Relaxed structures: Cmc21 BaZnF4(110) on C2/m As2Te3(001)

2 cells of BaZnF4(110) on 3 of As2Te3(001), with [1-12] along [1-30]; the film is strained by +4.7% and −1.9% in the plane and −1.3% along its normal. The learned potential PET-MAD placed the film on the substrate, for up to three pairs of terminations. DFT then relaxed up to 6 Å on each side of the interface, with the rest of the substrate held and the rest of the film rigid, and the same atoms of each slab alone.

The interface (36 As, 20 Ba, 80 F, 54 Te and 20 Zn atoms), relaxed in r2SCAN+rVV10:
210
Lattice="-6.0325 -7.3267 0 6.0325 -7.3267 0 0 0 64" pbc="T T F"
As -1.996 -7.676 6.703
As 2.025 -7.676 6.703
As 0.014 -0.349 6.703
Te 0.003 -12.551 7.55
Te -2.008 -5.224 7.55
Te 2.014 -5.224 7.55
Te -4.007 -8.746 8.14
Te 0.014 -8.746 8.14
Te 4.036 -8.746 8.14
As -4.025 -6.027 9.519
As -0.003 -6.027 9.519
As 4.018 -6.027 9.519
Te -2.01 -10.848 10.615
Te 2.012 -10.848 10.615
Te 0.001 -3.521 10.615
Te -0.002 -14.357 11.271
Te -2.012 -7.03 11.271
Te 2.009 -7.03 11.271
As 0 -11.829 12.368
As -2.011 -4.503 12.368
As 2.011 -4.503 12.368
Te -4.022 -9.211 13.827
Te 0 -9.211 13.827
Te 4.022 -9.211 13.827
Te -4.022 -5.407 14.299
Te 0 -5.407 14.299
Te 4.022 -5.407 14.299
As -2.011 -10.3 15.325
As 2.011 -10.3 15.325
As 0 -2.974 15.325
As 0 -14.109 16.579
As -2.011 -6.782 16.579
As 2.011 -6.782 16.579
Te 0 -11.675 17.605
Te -2.011 -4.349 17.605
Te 2.011 -4.349 17.605
Te -4.022 -7.872 18.077
Te 0 -7.872 18.077
Te 4.022 -7.872 18.077
As -4.022 -5.253 19.537
As 0 -5.253 19.537
As 4.022 -5.253 19.537
Te -2.011 -10.048 20.622
Te 2.011 -10.048 20.622
Te 0 -2.721 20.622
Te 0 -13.552 21.272
Te -2.011 -6.225 21.272
Te 2.011 -6.225 21.272
As 0 -11.02 22.357
As -2.011 -3.693 22.357
As 2.011 -3.693 22.357
Te -4.022 -8.401 23.817
Te 0 -8.401 23.817
Te 4.022 -8.401 23.817
Te -2.011 -11.924 24.289
Te 2.011 -11.924 24.289
Te 0 -4.597 24.289
As -2.011 -9.491 25.315
As 2.011 -9.491 25.315
As 0 -2.164 25.315
As 0 -13.299 26.569
As -2.011 -5.972 26.569
As 2.011 -5.972 26.569
Te 0 -10.866 27.595
Te -2.011 -3.539 27.595
Te 2.011 -3.539 27.595
Te -4.022 -7.062 28.067
Te 0 -7.062 28.067
Te 4.022 -7.062 28.067
As -2.011 -11.77 29.526
As 2.011 -11.77 29.526
As 0 -4.443 29.526
Te -2.015 -9.267 30.657
Te 2.003 -9.26 30.653
Te -0.002 -1.934 30.651
Te 2.007 -5.452 31.25
Te -2.011 -5.43 31.237
Te 0.001 -12.782 31.25
As -2.02 -2.922 32.31
As -0.026 -10.313 32.426
As 2.043 -2.978 32.41
Te -3.983 -7.582 33.625
Te -0.044 -7.589 33.64
Te 4.014 -7.539 33.565
Te -2.016 -11.086 34.365
Te 1.989 -11.05 34.367
Te 0.007 -3.717 34.369
As 2.023 -8.566 35.073
As -0.015 -1.23 35.06
As -2.021 -8.614 35.191
F 0.65 -13.236 36.677
F 0.855 -5.925 36.717
Zn 0.794 -11.508 37.342
Zn 0.761 -4.163 37.327
F -0.518 -10.126 37.54
F 2.23 -2.959 37.547
F 2.245 -10.336 37.702
F -0.546 -2.812 37.704
Ba 0.992 -7.853 38.418
Ba -5.079 -7.836 38.41
F 3.388 -6.659 38.841
F -2.675 -6.641 38.831
F 0.483 -12.231 39.24
F 0.529 -4.898 39.245
Ba -2.14 -11.241 39.453
Ba -2.121 -3.925 39.52
F -3.554 -9.142 40.147
F 2.492 -9.143 40.189
F -0.774 -8.67 40.163
F -0.749 -1.324 40.208
Zn -2.393 -7.58 40.591
Zn 3.65 -7.578 40.609
F -4.409 -6.851 40.885
F 1.622 -6.86 40.887
F -1.285 -6.043 41.13
F 4.734 -6.022 41.133
Zn 0.612 -12.547 41.315
Zn 0.633 -5.222 41.315
F 2.253 -11.504 41.603
F 2.278 -4.175 41.579
F -0.585 -11.006 41.698
F -0.566 -3.693 41.725
Ba 0.853 -8.934 42.371
Ba 0.865 -1.604 42.374
F -2.501 -7.992 42.655
F 3.532 -7.992 42.655
F 0.516 -13.289 43.248
F 0.516 -5.962 43.248
Ba -2.158 -5.04 43.525
Ba 3.874 -5.04 43.525
F -3.62 -10.253 44.142
F 2.413 -10.253 44.142
F -0.752 -9.831 44.265
F -0.752 -2.505 44.265
Zn -2.39 -8.786 44.6
Zn 3.643 -8.786 44.6
F -4.315 -7.904 44.831
F 1.718 -7.904 44.831
F -1.3 -7.216 45.06
F 4.732 -7.216 45.06
Zn 0.627 -13.662 45.293
Zn 0.626 -6.335 45.293
F -3.771 -5.287 45.625
F 2.262 -5.287 45.625
F -0.603 -12.194 45.749
F -0.603 -4.867 45.749
Ba 0.859 -10.082 46.365
Ba 0.859 -2.755 46.365
F -2.5 -9.159 46.644
F 3.532 -9.159 46.644
F -5.516 -7.128 47.237
F 0.516 -7.128 47.237
Ba -2.158 -6.206 47.514
Ba 3.874 -6.206 47.514
F 2.413 -11.419 48.131
F 2.413 -4.092 48.131
F -0.752 -10.998 48.255
F -0.752 -3.671 48.255
Zn -2.39 -9.953 48.589
Zn 3.643 -9.953 48.589
F -4.315 -9.07 48.82
F 1.718 -9.07 48.82
F -1.3 -8.382 49.05
F 4.732 -8.382 49.05
Zn -5.406 -7.501 49.282
Zn 0.626 -7.501 49.282
F -3.771 -6.453 49.615
F 2.262 -6.453 49.615
F -0.602 -13.36 49.739
F -0.603 -6.034 49.739
Ba 0.859 -11.248 50.355
Ba 0.859 -3.921 50.355
F -2.501 -10.325 50.634
F 3.532 -10.325 50.634
F 0.516 -8.294 51.227
F 0.516 -0.968 51.227
Ba -2.156 -7.351 51.523
Ba 3.876 -7.351 51.523
F -3.586 -5.277 52.174
F 2.446 -5.277 52.174
F -0.749 -12.116 52.297
F -0.749 -4.79 52.297
Zn -2.389 -11.056 52.551
Zn -2.389 -3.729 52.551
F 1.717 -10.255 52.736
F 1.717 -2.928 52.736
F -1.395 -9.422 52.99
F -1.395 -2.096 52.99
Zn 0.629 -8.721 53.304
Zn 0.629 -1.395 53.304
F -3.766 -7.66 53.749
F 2.266 -7.66 53.749
F -0.527 -7.158 53.752
F 5.505 -7.158 53.752
Ba 0.905 -12.392 54.407
Ba 0.905 -5.066 54.407
F -2.535 -11.354 54.606
F -2.535 -4.028 54.606
F 0.312 -9.69 55.041
F 0.312 -2.364 55.041
Ba -2 -8.404 55.563
Ba 4.032 -8.404 55.563
F -0.755 -13.27 56.303
F -3.513 -6.133 56.303
F 2.52 -6.133 56.303
F -0.755 -5.943 56.303
Zn -2.215 -4.752 56.451
Zn 3.817 -4.752 56.451
F -2.226 -10.4 57.225
F -2.226 -3.073 57.225

The strained slab of Cmc21 BaZnF4(110) alone (20 Ba, 80 F and 20 Zn atoms), relaxed in r2SCAN+rVV10:
120
Lattice="-6.0325 -7.3267 0 6.0325 -7.3267 0 0 0 33.6" pbc="T T F"
F 0.762 -13.201 6.549
F 0.761 -5.876 6.551
Zn 0.793 -11.524 7.311
Zn 0.8 -4.2 7.311
F 2.247 -10.328 7.464
F -0.51 -10.151 7.478
F 2.253 -3.002 7.461
F -0.498 -2.826 7.478
Ba -5.051 -7.875 8.197
Ba 0.971 -7.874 8.201
F -2.703 -6.614 8.7
F 3.326 -6.617 8.699
F 0.47 -12.254 9.15
F 0.475 -4.923 9.153
Ba -2.131 -11.23 9.352
Ba -2.129 -3.9 9.351
F -3.562 -9.135 9.999
F 2.468 -9.136 10
F -0.775 -8.635 10.01
F -0.775 -1.309 10.007
Zn -2.411 -7.566 10.449
Zn 3.622 -7.567 10.447
F -4.436 -6.87 10.739
F 1.597 -6.868 10.741
F -1.321 -6.028 11.003
F 4.71 -6.028 11.004
Zn 0.608 -12.562 11.197
Zn 0.609 -5.234 11.197
F 2.248 -11.5 11.446
F 2.247 -4.17 11.448
F -0.587 -11.009 11.57
F -0.589 -3.683 11.572
Ba 0.844 -8.933 12.224
Ba 0.844 -1.608 12.223
F -2.518 -7.993 12.516
F 3.514 -7.993 12.516
F 0.499 -13.289 13.109
F 0.499 -5.963 13.109
Ba -2.176 -5.04 13.386
Ba 3.856 -5.04 13.386
F 2.395 -10.253 14.003
F 2.395 -2.926 14.003
F -0.77 -9.832 14.126
F -0.77 -2.505 14.126
Zn -2.408 -8.787 14.461
Zn 3.625 -8.787 14.461
F -4.332 -7.904 14.692
F 1.7 -7.904 14.692
F -1.318 -7.217 14.922
F 4.714 -7.217 14.922
Zn 0.609 -13.662 15.154
Zn 0.609 -6.336 15.154
F -3.788 -5.287 15.486
F 2.244 -5.287 15.486
F -0.62 -12.194 15.611
F -0.62 -4.868 15.611
Ba 0.842 -10.082 16.226
Ba 0.842 -2.756 16.226
F -2.518 -9.159 16.505
F 3.514 -9.159 16.505
F -5.534 -7.129 17.099
F 0.499 -7.129 17.099
Ba -2.176 -6.207 17.375
Ba 3.856 -6.207 17.375
F 2.395 -11.419 17.993
F 2.395 -4.093 17.993
F -0.77 -10.998 18.116
F -0.77 -3.672 18.116
Zn -2.408 -9.953 18.45
Zn 3.625 -9.953 18.45
F -4.332 -9.071 18.681
F 1.7 -9.071 18.681
F -1.318 -8.383 18.911
F 4.714 -8.383 18.911
Zn -5.424 -7.502 19.143
Zn 0.609 -7.502 19.143
F -3.788 -6.454 19.476
F 2.244 -6.454 19.476
F -0.62 -13.361 19.6
F -0.62 -6.034 19.6
Ba 0.842 -11.249 20.216
Ba 0.842 -3.922 20.216
F -2.518 -10.325 20.495
F 3.514 -10.325 20.495
F 0.499 -8.295 21.088
F 0.499 -0.968 21.088
Ba -2.174 -7.351 21.384
Ba 3.858 -7.351 21.384
F -3.604 -5.278 22.035
F 2.428 -5.278 22.035
F -0.767 -12.117 22.158
F -0.767 -4.79 22.158
Zn -2.407 -11.056 22.412
Zn -2.407 -3.73 22.412
F 1.699 -10.255 22.598
F 1.699 -2.929 22.598
F -1.413 -9.423 22.851
F -1.413 -2.096 22.851
Zn 0.611 -8.722 23.165
Zn 0.611 -1.395 23.165
F -3.784 -7.661 23.61
F 2.248 -7.661 23.61
F -0.545 -7.158 23.613
F 5.487 -7.158 23.613
Ba 0.888 -12.393 24.268
Ba 0.887 -5.066 24.268
F -2.553 -11.355 24.467
F -2.553 -4.028 24.467
F 0.294 -9.691 24.902
F 0.294 -2.364 24.902
Ba -2.018 -8.405 25.424
Ba 4.015 -8.405 25.424
F -0.773 -13.27 26.164
F -3.53 -6.133 26.164
F 2.502 -6.133 26.164
F -0.773 -5.944 26.164
Zn -2.233 -4.752 26.312
Zn 3.799 -4.752 26.312
F -2.244 -10.4 27.086
F -2.244 -3.074 27.086

The interface (36 As, 20 Ba, 80 F, 54 Te and 20 Zn atoms), relaxed in r2SCAN+rVV10:
210
Lattice="-6.0325 -7.3267 0 6.0325 -7.3267 0 0 0 64" pbc="T T F"
As -1.996 -7.676 7.361
As 2.025 -7.676 7.361
As 0.014 -0.349 7.361
Te 0.003 -12.551 8.208
Te -2.008 -5.224 8.208
Te 2.014 -5.224 8.208
Te -4.007 -8.746 8.798
Te 0.014 -8.746 8.798
Te 4.036 -8.746 8.798
As -4.025 -6.027 10.177
As -0.003 -6.027 10.177
As 4.018 -6.027 10.177
Te -2.01 -10.848 11.273
Te 2.012 -10.848 11.273
Te 0.001 -3.521 11.273
Te -0.002 -14.357 11.929
Te -2.012 -7.03 11.929
Te 2.009 -7.03 11.929
As 0 -11.829 13.026
As -2.011 -4.503 13.026
As 2.011 -4.503 13.026
Te -4.022 -9.211 14.485
Te 0 -9.211 14.485
Te 4.022 -9.211 14.485
Te -4.022 -5.407 14.957
Te 0 -5.407 14.957
Te 4.022 -5.407 14.957
As -2.011 -10.3 15.983
As 2.011 -10.3 15.983
As 0 -2.974 15.983
As 0 -14.109 17.237
As -2.011 -6.782 17.237
As 2.011 -6.782 17.237
Te 0 -11.675 18.264
Te -2.011 -4.349 18.264
Te 2.011 -4.349 18.264
Te -4.022 -7.872 18.735
Te 0 -7.872 18.735
Te 4.022 -7.872 18.735
As -4.022 -5.253 20.195
As 0 -5.253 20.195
As 4.022 -5.253 20.195
Te -2.011 -10.048 21.28
Te 2.011 -10.048 21.28
Te 0 -2.721 21.28
Te 0 -13.552 21.93
Te -2.011 -6.225 21.93
Te 2.011 -6.225 21.93
As 0 -11.02 23.015
As -2.011 -3.693 23.015
As 2.011 -3.693 23.015
Te -4.022 -8.401 24.475
Te 0 -8.401 24.475
Te 4.022 -8.401 24.475
Te -2.011 -11.924 24.947
Te 2.011 -11.924 24.947
Te 0 -4.597 24.947
As -2.011 -9.491 25.973
As 2.011 -9.491 25.973
As 0 -2.164 25.973
As 0 -13.299 27.227
As -2.011 -5.972 27.227
As 2.011 -5.972 27.227
Te 0 -10.866 28.253
Te -2.011 -3.539 28.253
Te 2.011 -3.539 28.253
Te -4.022 -7.062 28.725
Te 0 -7.062 28.725
Te 4.022 -7.062 28.725
As -2.011 -11.77 30.184
As 2.011 -11.77 30.184
As 0 -4.443 30.184
Te 2.038 -9.252 31.294
Te -2.032 -9.249 31.293
Te -0.011 -1.947 31.311
Te 0.002 -12.776 31.881
Te -2.012 -5.46 31.924
Te 2.009 -5.449 31.918
As 0.011 -10.235 32.929
As 1.962 -2.985 33.047
As -1.977 -3.024 33.097
Te 0 -7.657 34.424
Te -4.07 -7.661 34.586
Te 4.062 -7.671 34.586
Te -1.986 -11.159 34.846
Te 1.98 -11.16 34.914
Te 0.002 -3.844 35.012
As -1.98 -8.791 35.876
As 1.97 -8.768 35.905
As 0.001 -1.458 36.104
F -0.092 -13.64 37.584
F -0.099 -6.373 37.597
Ba -2.592 -5.522 37.846
Ba 3.414 -5.524 37.887
F 1.917 -3.449 38.13
F 1.902 -10.847 38.301
F -1.432 -3.161 38.306
F -1.415 -10.542 38.451
Zn -2.945 -9.417 38.881
Zn 3.07 -9.424 38.894
F -4.696 -8.44 39.043
F 4.127 -7.812 39.084
F 1.341 -8.445 39.186
F -1.916 -7.793 39.173
Zn 0.125 -14.273 39.435
Zn 0.106 -6.944 39.456
F -4.297 -5.817 39.82
F 1.699 -5.762 39.824
F -1.15 -12.84 40.035
F -1.159 -5.456 40.001
Ba 0.308 -10.693 40.479
Ba 0.298 -3.331 40.451
F -3.057 -9.796 40.843
F 3.064 -9.794 40.855
F -0.086 -7.725 41.39
F -0.086 -0.459 41.35
Ba -2.711 -6.809 41.711
Ba 3.296 -6.834 41.702
F 1.859 -12.027 42.31
F 1.859 -4.701 42.307
F -1.312 -11.594 42.43
F -1.306 -4.266 42.425
Zn -2.95 -10.553 42.76
Zn 3.082 -10.553 42.76
F 1.158 -9.671 42.991
F 1.158 -2.344 42.991
F -1.86 -8.983 43.221
F 4.172 -8.983 43.221
Zn 0.066 -8.102 43.454
Zn 0.066 -0.775 43.454
F -4.331 -7.054 43.786
F 1.702 -7.054 43.786
F -1.163 -6.634 43.91
F 4.87 -6.634 43.91
Ba 0.299 -11.849 44.526
Ba 0.299 -4.522 44.526
F -3.061 -10.926 44.805
F 2.972 -10.926 44.805
F -0.044 -8.895 45.398
F -0.044 -1.569 45.398
Ba -2.718 -7.973 45.675
Ba 3.314 -7.973 45.675
F -4.18 -5.859 46.292
F 1.853 -5.859 46.292
F -1.312 -12.765 46.415
F -1.312 -5.438 46.415
Zn -2.95 -4.393 46.75
Zn 3.082 -4.393 46.75
F 1.158 -10.837 46.981
F 1.158 -3.511 46.981
F -1.861 -10.149 47.211
F -1.86 -2.823 47.211
Zn 0.066 -9.268 47.443
Zn 0.066 -1.942 47.443
F -4.331 -8.22 47.776
F 1.702 -8.22 47.776
F -1.163 -7.801 47.9
F 4.87 -7.801 47.9
Ba 0.299 -13.015 48.515
Ba 0.299 -5.688 48.515
F -3.061 -4.765 48.794
F 2.972 -4.765 48.794
F -0.044 -10.062 49.388
F -0.044 -2.735 49.388
Ba -2.718 -9.139 49.664
Ba 3.314 -9.139 49.664
F -4.18 -7.026 50.282
F 1.853 -7.026 50.282
F -1.312 -6.604 50.405
F 4.72 -6.604 50.405
Zn -2.95 -5.559 50.739
Zn 3.082 -5.559 50.739
F 1.158 -12.003 50.97
F 1.158 -4.677 50.97
F -1.861 -11.316 51.2
F -1.86 -3.989 51.2
Zn 0.066 -10.435 51.432
Zn 0.066 -3.108 51.432
F 1.712 -9.406 51.77
F 1.712 -2.08 51.77
F -1.151 -8.959 51.889
F -1.151 -1.632 51.889
Ba 0.298 -14.16 52.497
Ba 0.298 -6.834 52.497
F -3.121 -5.874 52.856
F 2.911 -5.874 52.856
F -0.024 -11.255 53.328
F -0.024 -3.929 53.328
Ba -2.711 -10.316 53.756
Ba 3.321 -10.316 53.756
F -4.165 -8.16 54.169
F 1.868 -8.16 54.169
F -1.273 -7.847 54.392
F 4.76 -7.847 54.392
Zn -2.899 -6.719 54.801
Zn 3.133 -6.719 54.801
F -1.701 -12.544 55.135
F -1.701 -5.217 55.135
F 1.065 -13.212 55.153
F 1.065 -5.885 55.153
Zn 0.041 -11.575 55.295
Zn 0.041 -4.248 55.295
F 1.57 -10.475 55.769
F 1.57 -3.148 55.769
F -1.101 -10.167 55.984
F -1.101 -2.841 55.984
Ba 0.437 -8.188 56.338
Ba 0.437 -0.861 56.338
F -3.12 -7.421 56.61
F 2.913 -7.421 56.61

The strained slab of Cmc21 BaZnF4(110) alone (20 Ba, 80 F and 20 Zn atoms), relaxed in r2SCAN+rVV10:
120
Lattice="-6.0325 -7.3267 0 6.0325 -7.3267 0 0 0 33.6" pbc="T T F"
F -0.103 -13.554 7.302
F -0.103 -6.227 7.302
Ba -2.571 -5.463 7.578
Ba 3.462 -5.463 7.578
F 1.932 -10.799 7.917
F 1.932 -3.473 7.917
F -1.432 -10.502 8.129
F -1.432 -3.175 8.129
Zn -2.961 -9.399 8.61
Zn 3.072 -9.399 8.61
F -4.705 -8.429 8.781
F 1.328 -8.429 8.781
F -1.932 -7.766 8.768
F 4.1 -7.766 8.768
Zn 0.126 -14.253 9.115
Zn 0.126 -6.926 9.115
F -4.286 -5.787 9.512
F 1.746 -5.787 9.512
F -1.147 -12.81 9.735
F -1.147 -5.483 9.735
Ba 0.315 -10.659 10.153
Ba 0.315 -3.332 10.153
F -3.028 -9.735 10.573
F 3.005 -9.735 10.573
F -0.088 -7.759 11.055
F -0.088 -0.432 11.055
Ba -2.716 -6.819 11.402
Ba 3.316 -6.819 11.402
F 1.87 -12.014 12.006
F 1.87 -4.688 12.006
F -1.3 -11.57 12.128
F -1.3 -4.243 12.128
Zn -2.944 -10.539 12.464
Zn 3.089 -10.539 12.464
F 1.164 -9.657 12.695
F 1.164 -2.33 12.695
F -1.854 -8.969 12.925
F 4.178 -8.969 12.925
Zn 0.073 -8.088 13.157
Zn 0.073 -0.761 13.157
F -4.325 -7.04 13.49
F 1.708 -7.04 13.49
F -1.156 -6.62 13.614
F 4.876 -6.62 13.614
Ba 0.305 -11.835 14.23
Ba 0.305 -4.508 14.23
F -3.054 -10.911 14.509
F 2.978 -10.911 14.509
F -0.037 -8.881 15.102
F -0.038 -1.554 15.102
Ba -2.712 -7.959 15.379
Ba 3.32 -7.959 15.379
F -4.174 -5.845 15.996
F 1.859 -5.845 15.996
F -1.306 -12.75 16.119
F -1.306 -5.424 16.119
Zn -2.944 -4.379 16.454
Zn 3.089 -4.379 16.454
F 1.164 -10.823 16.685
F 1.164 -3.496 16.685
F -1.854 -10.135 16.915
F -1.854 -2.808 16.915
Zn 0.073 -9.254 17.147
Zn 0.073 -1.927 17.147
F -4.325 -8.206 17.479
F 1.708 -8.206 17.479
F -1.157 -7.786 17.603
F 4.876 -7.786 17.603
Ba 0.305 -13.001 18.219
Ba 0.305 -5.674 18.219
F -3.054 -4.751 18.498
F 2.978 -4.751 18.498
F -0.037 -10.047 19.091
F -0.038 -2.72 19.091
Ba -2.712 -9.125 19.368
Ba 3.32 -9.125 19.368
F -4.174 -7.011 19.985
F 1.859 -7.011 19.985
F -1.306 -6.59 20.109
F 4.726 -6.59 20.109
Zn -2.944 -5.545 20.443
Zn 3.089 -5.545 20.443
F 1.164 -11.989 20.674
F 1.164 -4.663 20.674
F -1.854 -11.301 20.904
F -1.854 -3.975 20.904
Zn 0.073 -10.42 21.136
Zn 0.073 -3.094 21.136
F -4.315 -9.392 21.474
F 1.718 -9.392 21.474
F -1.145 -8.945 21.593
F -1.145 -1.618 21.593
Ba 0.304 -14.146 22.201
Ba 0.304 -6.819 22.201
F -3.115 -5.86 22.56
F 2.917 -5.86 22.56
F -0.018 -11.241 23.032
F -0.018 -3.914 23.032
Ba -2.705 -10.302 23.46
Ba 3.328 -10.302 23.46
F -4.158 -8.145 23.873
F 1.874 -8.145 23.873
F -1.266 -7.833 24.096
F 4.766 -7.833 24.096
Zn -2.893 -6.705 24.505
Zn 3.139 -6.705 24.505
F -1.695 -12.529 24.839
F -1.695 -5.203 24.839
F 1.071 -13.198 24.857
F 1.071 -5.871 24.857
Zn 0.047 -11.56 24.998
Zn 0.047 -4.234 24.998
F 1.577 -10.461 25.473
F 1.577 -3.134 25.473
F -1.095 -10.153 25.688
F -1.095 -2.826 25.688
Ba 0.444 -8.173 26.042
Ba 0.444 -0.847 26.042
F -3.113 -7.407 26.314
F 2.919 -7.407 26.314
